Relaxed surfaces of TiSP2O6 (Fdd2)

Miller indices refer to the conventional cell with roughly a = 15.9 Å, b = 15.9 Å, c = 4.8 Å. A slab's termination, or an adsorbate's site, needn't be the most stable one. Unless it was free, the lattice is the bulk crystal's, which may come from another functional.

A (100) slab (24 O, 8 P, 4 S and 4 Ti atoms), relaxed in r2SCAN+rVV10:
40
Lattice="4.6372 0 0 2.3186 7.8598 0 0 0 30.4907" pbc="T T F"
O 5.741 4.435 7.28
P 1.643 4.634 8.605
S 2.186 0.081 8.777
O 2.867 3.613 8.901
O 2.17 5.979 9.081
Ti 2.474 7.822 9.427
O 4.476 1.882 9.584
O 5.201 4.274 9.775
P 4.002 3.263 9.921
O 3.479 3.442 11.319
O 2.42 7.583 11.326
P 3.004 7.202 12.655
O 3.559 5.845 12.833
O 1.855 0.393 12.897
S 1.263 3.922 13.25
Ti 3.798 3.878 13.202
O 3.597 1.959 13.695
O 6.481 7.409 13.725
P 3.004 0.634 13.986
O 3.553 4.281 15.184
O 2.394 0.351 15.307
P 4.163 4.564 16.504
O 5.322 3.479 16.765
O 4.756 5.889 16.796
S 2.423 7.852 17.241
Ti 4.957 7.808 17.288
O 3.015 4.323 17.593
O 2.4 1.915 17.658
P 1.845 3.272 17.836
O 1.261 3.653 19.164
O 4.639 7.372 19.172
P 5.161 7.193 20.569
O 4.042 0.344 20.715
O 5.635 5.812 20.906
Ti 1.315 3.892 21.063
O 1.011 2.049 21.409
O 4.026 7.543 21.59
S 3.346 4.011 21.714
P 0.483 0.704 21.885
O 4.582 0.505 23.211

A (100) slab (24 O, 8 P, 4 S and 4 Ti atoms), relaxed in r2SCAN+rVV10 with the first 16 atoms held:
40
Lattice="4.6372 0 0 2.3186 7.8598 0 0 0 29.1577" pbc="T T F"
O 4.658 5.917 11.569
S 0.044 0 11.943
Ti 2.578 0 11.943
O 2.34 1.943 12.317
O 2.905 4.354 12.362
P 1.747 3.274 12.598
O 1.151 3.557 13.931
O 4.629 7.487 13.894
P 5.225 7.204 15.227
O 4.064 0.424 15.463
O 5.818 5.873 15.508
Ti 1.419 3.93 15.882
S 3.522 3.93 15.882
O 1.181 1.987 16.255
O 4.064 7.436 16.301
P 0.588 0.656 16.536
S 4.947 3.93 7.111
P 2.654 7.305 7.206
O 4.209 7.824 7.566
O 2.613 5.911 7.914
Ti 3.074 4.09 8.101
O 4.206 0.386 8.379
O 2.531 2.249 8.392
P 2.706 0.768 8.638
O 2.303 0.356 10.022
O 3.489 4.286 9.967
P 4.072 4.589 11.308
O 5.23 3.511 11.514
O 5.781 4.314 17.789
O 4.669 0.383 17.894
P 1.699 4.594 19.144
O 3.148 3.998 19.244
O 1.804 6.048 19.489
Ti 4.413 0.101 19.849
O 3.934 1.885 20.093
O 5.471 3.827 20.203
P 3.953 3.357 20.499
S 4.486 7.118 20.487
O 0.987 0.189 21.199
O 3.472 3.78 21.792

A (010) slab (24 O, 8 P, 4 S and 4 Ti atoms), relaxed in r2SCAN+rVV10:
40
Lattice="4.6372 0 0 2.3186 7.877 0 0 0 30.4638" pbc="T T F"
O 2.262 7.251 7.305
P 6.342 7.135 8.634
O 2.81 0.318 8.851
S 3.501 3.883 8.953
O 5.754 5.83 9.173
Ti 1.444 3.971 9.519
O 1.145 2.022 9.575
O 2.806 7.513 9.79
P 1.687 0.656 9.898
O 2.288 0.498 11.266
O 1.309 4.156 11.413
P 5.296 4.609 12.689
O 4.723 5.973 12.77
O 4.109 3.586 12.955
Ti 2.587 0.083 13.146
S 0.054 0.084 13.211
O 2.325 2.016 13.663
O 1.789 4.435 13.801
P 2.936 3.324 14.019
O 4.669 7.486 15.101
O 3.509 3.548 15.363
P 4.095 7.262 16.444
O 0.63 0.497 16.663
O 3.484 5.955 16.801
S 1.213 4.023 17.253
Ti 3.746 4.022 17.318
O 5.268 7.525 17.509
O 3.564 2.034 17.694
P 4.137 0.671 17.775
O 0.149 0.218 19.051
O 3.448 4.437 19.198
P 2.846 4.594 20.566
O 1.647 3.574 20.674
Ti 0.285 0.032 20.945
O 2.305 5.96 20.889
O 4.595 1.892 21.29
S 4.661 7.822 21.511
O 3.969 4.257 21.613
P 5.183 3.196 21.83
O 1.103 3.313 23.159
